Relaxed structures: P42/mnm MgF2(100) on Immm CsS(011)

6 cells of MgF2(100) on 3 of CsS(011), with [001] along [11-1]; the film is strained by +4.2% and +2.2% in the plane and −3.1% along its normal. The learned potential PET-MAD placed the film on the substrate, for up to three pairs of terminations. DFT then relaxed up to 6 Å on each side of the interface, with the rest of the substrate held and the rest of the film rigid, and the same atoms of each slab alone.

The interface (24 Cs, 96 F, 48 Mg and 24 S atoms), relaxed in r2SCAN+rVV10:
192
Lattice="2.5659 5.7597 0 -12.8294 5.7597 0 0 0 53.76" pbc="T T F"
Cs -5.136 2.55 6.789
Cs -0.004 2.55 6.789
Cs -7.702 8.31 6.789
S -10.271 6.061 7.292
S -5.139 6.061 7.292
S -0.007 6.061 7.292
S -2.573 1.634 8.938
S -10.27 7.394 8.938
S -5.139 7.394 8.938
Cs -7.705 5.11 9.44
Cs -2.573 5.11 9.44
Cs -10.271 10.87 9.44
Cs -2.566 1.47 12.435
Cs -10.264 7.229 12.435
Cs -5.132 7.229 12.435
S -7.698 4.945 12.955
S -2.566 4.945 12.955
S -10.264 10.705 12.955
S 0 0.525 14.579
S -7.698 6.285 14.579
S -2.566 6.285 14.579
Cs -5.132 4.001 15.099
Cs 0 4.001 15.099
Cs -7.698 9.761 15.099
Cs 0 0.376 18.09
Cs -7.698 6.135 18.09
Cs -2.566 6.135 18.09
S -5.132 3.851 18.61
S 0 3.851 18.61
S -7.698 9.611 18.61
S -10.264 5.191 20.234
S -5.132 5.191 20.234
S 0 5.191 20.234
Cs -2.566 2.907 20.754
Cs -10.264 8.667 20.754
Cs -5.132 8.667 20.754
Cs -5.166 4.925 23.816
Cs -10.263 5 23.77
Cs -0.068 4.987 23.806
S -5.159 8.418 24.29
S -10.293 8.523 24.265
S -2.6 2.676 24.378
S -10.259 9.851 25.913
S -7.769 3.921 25.989
S -2.626 3.981 26.046
Cs -7.786 7.465 26.318
Cs 0.019 1.84 26.443
Cs -2.633 7.465 26.466
F -0.057 0.664 29.307
F -4.394 2.57 29.337
F -3.069 5.546 29.321
F -7.338 7.393 29.319
F 1.136 3.504 29.363
F -8.699 4.59 29.398
Mg -3.177 3.814 30.172
Mg -6.157 8.622 30.238
Mg -10.458 10.477 30.211
Mg -7.432 5.716 30.287
Mg -1.859 6.665 30.311
Mg -11.709 7.595 30.309
F -2.809 1.916 31.077
F -7.082 3.826 31.076
F -1.543 4.777 31.081
F -11.389 5.728 31.101
F -5.812 6.723 31.092
F -10.082 8.616 31.087
F -4.378 4.344 31.631
F 1.17 5.295 31.64
F -0.107 2.4 31.687
F -8.653 6.266 31.686
F -3.092 7.217 31.689
F -7.373 9.127 31.67
Mg -1.608 1.356 32.524
Mg -5.87 3.284 32.519
Mg -0.323 4.232 32.516
Mg -10.154 5.193 32.523
Mg -4.594 6.161 32.521
Mg -8.871 8.082 32.534
F -1.804 3.174 33.4
F -6.079 5.098 33.388
F -0.529 6.054 33.383
F -10.365 7.017 33.392
F -4.796 7.982 33.395
F -9.07 9.893 33.402
F -0.308 0.77 33.89
F -4.575 2.698 33.886
F 0.982 3.657 33.884
F -8.855 4.615 33.889
F -3.298 5.572 33.888
F -7.573 7.495 33.896
Mg -3.1 3.76 34.766
Mg -7.377 5.679 34.766
Mg -1.817 6.639 34.766
Mg -11.653 7.599 34.766
Mg -6.094 8.559 34.766
Mg -10.37 10.479 34.766
F -2.901 1.94 35.632
F -7.178 3.86 35.632
F -1.619 4.82 35.632
F -11.454 5.78 35.632
F -5.895 6.74 35.632
F -10.171 8.66 35.632
F -0.124 2.423 36.117
F -4.4 4.343 36.117
F 1.159 5.303 36.117
F -8.677 6.263 36.117
F -3.117 7.223 36.117
F -7.394 9.143 36.117
Mg -1.603 1.36 36.986
Mg -5.88 3.28 36.986
Mg -0.32 4.24 36.986
Mg -10.156 5.2 36.986
Mg -4.597 6.16 36.986
Mg -8.873 8.08 36.986
F -1.801 3.179 37.855
F -6.077 5.099 37.855
F -0.518 6.059 37.855
F -10.354 7.019 37.855
F -4.794 7.979 37.855
F -9.071 9.899 37.855
F -0.301 0.777 38.337
F -4.578 2.697 38.337
F 0.981 3.657 38.337
F -8.854 4.617 38.337
F -3.295 5.577 38.337
F -7.571 7.497 38.337
Mg -3.1 3.76 39.209
Mg -7.377 5.679 39.209
Mg -1.817 6.639 39.209
Mg -11.653 7.599 39.209
Mg -6.094 8.559 39.209
Mg -10.37 10.479 39.209
F -2.901 1.94 40.075
F -7.178 3.86 40.075
F -1.619 4.82 40.075
F -11.454 5.78 40.075
F -5.895 6.74 40.075
F -10.171 8.66 40.075
F -0.124 2.423 40.56
F -4.4 4.343 40.56
F 1.159 5.303 40.56
F -8.677 6.263 40.56
F -3.117 7.223 40.56
F -7.394 9.143 40.56
Mg -1.603 1.36 41.429
Mg -5.88 3.28 41.429
Mg -0.32 4.24 41.429
Mg -10.156 5.2 41.429
Mg -4.597 6.16 41.429
Mg -8.873 8.08 41.429
F -1.798 3.175 42.31
F -6.075 5.095 42.31
F -0.515 6.055 42.31
F -10.351 7.015 42.31
F -4.792 7.975 42.31
F -9.069 9.895 42.31
F -0.305 0.776 42.792
F -4.581 2.696 42.792
F 0.978 3.656 42.792
F -8.858 4.616 42.792
F -3.298 5.576 42.792
F -7.575 7.496 42.792
Mg -3.103 3.761 43.67
Mg -7.38 5.681 43.67
Mg -1.82 6.641 43.67
Mg -11.656 7.601 43.67
Mg -6.097 8.56 43.67
Mg -10.373 10.48 43.67
F -2.895 1.94 44.546
F -7.172 3.86 44.546
F -1.612 4.82 44.546
F -11.448 5.78 44.546
F -5.889 6.74 44.546
F -10.165 8.66 44.546
F -0.05 2.394 45.097
F -4.326 4.314 45.097
F 1.233 5.274 45.097
F -8.603 6.234 45.097
F -3.043 7.194 45.097
F -7.32 9.114 45.097
Mg -1.67 1.391 45.949
Mg -5.946 3.311 45.949
Mg -0.387 4.271 45.949
Mg -10.223 5.231 45.949
Mg -4.664 6.191 45.949
Mg -8.94 8.111 45.949
F -1.552 3.064 46.9
F -5.828 4.984 46.9
F -0.269 5.944 46.9
F -10.105 6.904 46.9
F -4.545 7.864 46.9
F -8.822 9.784 46.9

The strained slab of P42/mnm MgF2(100) alone (96 F and 48 Mg atoms), relaxed in r2SCAN+rVV10:
144
Lattice="2.5659 5.7597 0 -12.8294 5.7597 0 0 0 30.72" pbc="T T F"
F -0.071 0.671 6.579
F -4.348 2.591 6.579
F 1.212 3.551 6.579
F -8.624 4.511 6.579
F -3.065 5.471 6.579
F -7.341 7.391 6.579
Mg -3.175 3.794 7.514
Mg -7.451 5.714 7.514
Mg -1.892 6.673 7.514
Mg -11.728 7.633 7.514
Mg -6.168 8.594 7.514
Mg -10.445 10.513 7.514
F -2.833 1.912 8.364
F -7.109 3.832 8.364
F -1.55 4.792 8.364
F -11.386 5.752 8.364
F -5.827 6.712 8.364
F -10.103 8.632 8.364
F -0.12 2.422 8.92
F -4.396 4.342 8.92
F 1.163 5.302 8.92
F -8.673 6.262 8.92
F -3.113 7.222 8.92
F -7.389 9.142 8.92
Mg -1.61 1.362 9.786
Mg -5.887 3.282 9.786
Mg -0.327 4.242 9.787
Mg -10.163 5.202 9.786
Mg -4.604 6.162 9.786
Mg -8.88 8.082 9.786
F -1.806 3.177 10.665
F -6.083 5.097 10.665
F -0.524 6.057 10.665
F -10.359 7.017 10.665
F -4.8 7.977 10.665
F -9.076 9.897 10.665
F -0.307 0.776 11.148
F -4.583 2.696 11.148
F 0.976 3.656 11.148
F -8.86 4.616 11.148
F -3.3 5.576 11.148
F -7.577 7.495 11.148
Mg -3.107 3.762 12.03
Mg -7.383 5.682 12.03
Mg -1.824 6.641 12.03
Mg -11.66 7.602 12.03
Mg -6.1 8.561 12.03
Mg -10.377 10.481 12.03
F -2.908 1.942 12.896
F -7.185 3.862 12.896
F -1.625 4.822 12.896
F -11.461 5.782 12.896
F -5.902 6.742 12.896
F -10.178 8.662 12.896
F -0.131 2.425 13.381
F -4.407 4.345 13.381
F 1.152 5.305 13.381
F -8.684 6.265 13.381
F -3.124 7.225 13.381
F -7.401 9.145 13.381
Mg -1.61 1.362 14.25
Mg -5.886 3.282 14.25
Mg -0.327 4.242 14.25
Mg -10.163 5.202 14.25
Mg -4.603 6.162 14.25
Mg -8.88 8.082 14.25
F -1.807 3.181 15.119
F -6.084 5.101 15.119
F -0.525 6.061 15.119
F -10.36 7.021 15.119
F -4.801 7.981 15.119
F -9.077 9.901 15.119
F -0.308 0.78 15.601
F -4.585 2.7 15.601
F 0.975 3.659 15.601
F -8.861 4.62 15.601
F -3.302 5.579 15.601
F -7.578 7.499 15.601
Mg -3.107 3.762 16.472
Mg -7.383 5.682 16.472
Mg -1.824 6.641 16.472
Mg -11.66 7.602 16.472
Mg -6.1 8.561 16.472
Mg -10.377 10.481 16.472
F -2.908 1.942 17.338
F -7.185 3.862 17.338
F -1.625 4.822 17.338
F -11.461 5.782 17.338
F -5.902 6.742 17.338
F -10.178 8.662 17.338
F -0.131 2.425 17.824
F -4.407 4.345 17.824
F 1.152 5.305 17.824
F -8.684 6.265 17.824
F -3.124 7.225 17.824
F -7.401 9.145 17.824
Mg -1.61 1.362 18.693
Mg -5.886 3.282 18.693
Mg -0.327 4.242 18.693
Mg -10.163 5.202 18.693
Mg -4.603 6.162 18.693
Mg -8.88 8.082 18.693
F -1.805 3.177 19.574
F -6.082 5.097 19.574
F -0.522 6.057 19.574
F -10.358 7.017 19.574
F -4.799 7.977 19.574
F -9.075 9.897 19.574
F -0.312 0.778 20.056
F -4.588 2.698 20.056
F 0.971 3.658 20.056
F -8.865 4.618 20.056
F -3.305 5.578 20.056
F -7.582 7.498 20.056
Mg -3.11 3.763 20.934
Mg -7.387 5.683 20.934
Mg -1.827 6.643 20.934
Mg -11.663 7.603 20.934
Mg -6.104 8.563 20.934
Mg -10.38 10.482 20.934
F -2.902 1.942 21.809
F -7.178 3.862 21.809
F -1.619 4.822 21.809
F -11.455 5.782 21.809
F -5.896 6.742 21.809
F -10.172 8.662 21.809
F -0.057 2.396 22.361
F -4.333 4.316 22.361
F 1.226 5.276 22.361
F -8.609 6.236 22.361
F -3.05 7.196 22.361
F -7.326 9.116 22.361
Mg -1.677 1.393 23.213
Mg -5.953 3.313 23.213
Mg -0.394 4.273 23.213
Mg -10.23 5.233 23.213
Mg -4.67 6.193 23.213
Mg -8.947 8.113 23.213
F -1.558 3.066 24.164
F -5.835 4.986 24.164
F -0.275 5.946 24.164
F -10.111 6.906 24.164
F -4.552 7.866 24.164
F -8.828 9.786 24.164
